Relaxed surfaces of Ni3RhGe4 (Pm)

Miller indices refer to the conventional cell with roughly a = 5.5 Å, b = 3.4 Å, c = 6.1 Å, beta = 90.0°. A slab's termination, or an adsorbate's site, needn't be the most stable one. Unless it was free, the lattice is the bulk crystal's, which may come from another functional.

A (011) slab (12 Ge, 9 Ni and 3 Rh atoms), relaxed in RPBE with the first 14 atoms held:
24
Lattice="5.5332 0 0 -0.0014 6.9967 0 0 0 22.3801" pbc="T T F"
Ge 3.71 0.177 6.024
Ge 4.491 3.655 6.069
Ni 5.482 1.597 6.86
Ni 2.731 5.079 6.879
Ni 2.838 2.231 7.094
Rh 5.432 5.755 7.073
Ge 1.077 3.638 7.826
Ge 1.689 0.228 7.867
Ge 4.472 2.02 8.927
Ge 3.78 5.542 8.941
Ni 2.739 3.456 9.744
Ni 5.531 6.995 9.768
Ni 2.796 0.579 10.098
Rh 5.512 4.1 10.111
Ge 1.092 1.997 10.849
Ge 1.71 5.573 10.885
Ge 4.468 0.362 11.997
Ge 3.806 3.927 12.018
Ni 2.723 1.821 12.699
Ni 0.091 5.356 12.75
Ni 2.757 5.982 12.943
Rh 0.04 2.503 12.986
Ge 1.037 0.387 13.736
Ge 1.817 3.929 13.831

A (011) slab (12 Ge, 9 Ni and 3 Rh atoms), relaxed in RPBE with the first 14 atoms held:
24
Lattice="5.5332 0 0 -0.0014 6.9967 0 0 0 22.3801" pbc="T T F"
Ge 1.823 3.898 6.021
Ge 1.033 0.358 6.108
Rh 0.029 2.477 6.841
Ni 2.768 5.955 6.881
Ni 2.719 1.796 7.15
Ni 0.084 5.328 7.092
Ge 4.463 0.336 7.869
Ge 3.809 3.898 7.856
Ge 1.711 5.579 8.927
Ge 1.073 1.993 8.977
Ni 2.796 0.579 9.782
Rh 5.512 4.1 9.769
Ni 2.739 3.456 10.136
Ni 5.531 6.995 10.112
Ge 4.446 2.016 10.858
Ge 3.788 5.558 10.863
Ge 1.691 0.193 12
Ge 1.069 3.591 12.043
Ni 2.844 2.195 12.735
Rh 5.425 5.716 12.75
Ni 5.46 1.557 12.939
Ni 2.735 5.044 12.925
Ge 3.714 0.133 13.817
Ge 4.484 3.617 13.76

A (011) slab with H2O added as an adsorbate (12 Ge, 2 H, 9 Ni, 1 O and 3 Rh atoms), relaxed in RPBE with the first 14 atoms held:
27
Lattice="5.5332 0 0 -0.0014 6.9967 0 0 0 22.3801" pbc="T T F"
Ge 3.71 0.177 6.024
Ge 4.491 3.655 6.069
Ni 5.482 1.597 6.86
Ni 2.731 5.079 6.879
Ni 2.838 2.231 7.094
Rh 5.432 5.755 7.073
Ge 1.077 3.638 7.826
Ge 1.689 0.228 7.867
Ge 4.472 2.02 8.927
Ge 3.78 5.542 8.941
Ni 2.739 3.456 9.744
Ni 5.531 6.995 9.768
Ni 2.796 0.579 10.098
Rh 5.512 4.1 10.111
Ge 1.095 2.001 10.851
Ge 1.717 5.569 10.88
Ge 4.449 0.354 11.987
Ge 3.799 3.912 12.012
Ni 2.728 1.824 12.727
Ni 0.086 5.345 12.738
Rh 0.041 2.498 13
Ni 2.761 5.956 12.96
Ge 1.039 0.371 13.687
Ge 1.819 3.924 13.852
H 4.905 6.314 15.979
O 5.469 0.074 16.222
H 4.862 0.833 16.174

A (011) slab with H2O added as an adsorbate (12 Ge, 2 H, 9 Ni, 1 O and 3 Rh atoms), relaxed in RPBE with the first 14 atoms held:
27
Lattice="5.5332 0 0 -0.0014 6.9967 0 0 0 22.3801" pbc="T T F"
Ge 1.823 3.898 6.021
Ge 1.033 0.358 6.108
Rh 0.029 2.477 6.841
Ni 2.768 5.955 6.881
Ni 2.719 1.796 7.15
Ni 0.084 5.328 7.092
Ge 4.463 0.336 7.869
Ge 3.809 3.898 7.856
Ge 1.711 5.579 8.927
Ge 1.073 1.993 8.977
Ni 2.796 0.579 9.782
Rh 5.512 4.1 9.769
Ni 2.739 3.456 10.136
Ni 5.531 6.995 10.112
Ge 4.446 2.015 10.852
Ge 3.789 5.561 10.862
Ge 1.693 0.189 11.997
Ge 1.074 3.59 12.041
Ni 2.844 2.189 12.732
Rh 5.426 5.713 12.751
Ni 5.46 1.553 12.931
Ni 2.737 5.046 12.926
Ge 4.483 3.612 13.749
Ge 3.716 0.131 13.822
H 1.27 1.347 16.394
O 0.658 1.277 17.145
H 1.209 0.903 17.851

A (011) slab with NH3 added as an adsorbate (12 Ge, 3 H, 1 N, 9 Ni and 3 Rh atoms), relaxed in RPBE with the first 14 atoms held:
28
Lattice="5.5332 0 0 -0.0014 6.9967 0 0 0 22.3801" pbc="T T F"
Ge 1.823 3.898 6.021
Ge 1.033 0.358 6.108
Rh 0.029 2.477 6.841
Ni 2.768 5.955 6.881
Ni 2.719 1.796 7.15
Ni 0.084 5.328 7.092
Ge 4.463 0.336 7.869
Ge 3.809 3.898 7.856
Ge 1.711 5.579 8.927
Ge 1.073 1.993 8.977
Ni 2.796 0.579 9.782
Rh 5.512 4.1 9.769
Ni 2.739 3.456 10.136
Ni 5.531 6.995 10.112
Ge 3.768 5.564 10.82
Ge 4.468 2.005 10.944
Ge 1.627 0.256 11.968
Ge 1.009 3.602 12.037
Ni 2.823 2.244 12.704
Rh 5.373 5.748 12.709
Ni 2.65 5.088 12.853
Ni 5.444 1.622 13.16
Ge 3.612 0.136 13.789
Ge 4.357 3.731 13.762
N 0.663 1.483 15.18
H 1.237 0.638 15.261
H 1.267 2.281 15.391
H 5.464 1.44 15.892

A (011) slab with NH3 added as an adsorbate (12 Ge, 3 H, 1 N, 9 Ni and 3 Rh atoms), relaxed in RPBE with the first 14 atoms held:
28
Lattice="5.5332 0 0 -0.0014 6.9967 0 0 0 22.3801" pbc="T T F"
Ge 3.71 0.177 6.024
Ge 4.491 3.655 6.069
Ni 5.482 1.597 6.86
Ni 2.731 5.079 6.879
Ni 2.838 2.231 7.094
Rh 5.432 5.755 7.073
Ge 1.077 3.638 7.826
Ge 1.689 0.228 7.867
Ge 4.472 2.02 8.927
Ge 3.78 5.542 8.941
Ni 2.739 3.456 9.744
Ni 5.531 6.995 9.768
Ni 2.796 0.579 10.098
Rh 5.512 4.1 10.111
Ge 1.108 2.01 10.857
Ge 1.721 5.566 10.882
Ge 4.433 0.359 11.989
Ge 3.783 3.906 12.008
Ni 0.076 5.341 12.715
Ni 2.73 1.835 12.785
Rh 0.038 2.505 12.99
Ni 2.759 5.946 12.982
Ge 1.025 0.36 13.676
Ge 1.807 3.928 13.876
H 4.654 0.082 15.595
N 0.125 0.11 15.795
H 0.397 6.223 16.229
H 0.318 0.888 16.429

A (011) slab with NH3 added as an adsorbate (12 Ge, 3 H, 1 N, 9 Ni and 3 Rh atoms), relaxed in RPBE with the first 14 atoms held:
28
Lattice="5.5332 0 0 -0.0014 6.9967 0 0 0 22.3801" pbc="T T F"
Ge 1.823 3.898 6.021
Ge 1.033 0.358 6.108
Rh 0.029 2.477 6.841
Ni 2.768 5.955 6.881
Ni 2.719 1.796 7.15
Ni 0.084 5.328 7.092
Ge 4.463 0.336 7.869
Ge 3.809 3.898 7.856
Ge 1.711 5.579 8.927
Ge 1.073 1.993 8.977
Ni 2.796 0.579 9.782
Rh 5.512 4.1 9.769
Ni 2.739 3.456 10.136
Ni 5.531 6.995 10.112
Ge 4.43 2.003 10.844
Ge 3.801 5.562 10.901
Ge 1.725 0.214 11.997
Ge 1.112 3.647 12.03
Ni 2.826 2.202 12.814
Rh 5.446 5.77 12.802
Ni 5.468 1.573 12.915
Ni 2.736 5.118 13.012
Ge 4.487 3.652 13.661
Ge 3.726 0.176 13.899
H 0.82 3.647 15.647
N 5.346 3.575 15.814
H 5.149 2.702 16.31
H 5.047 4.375 16.375
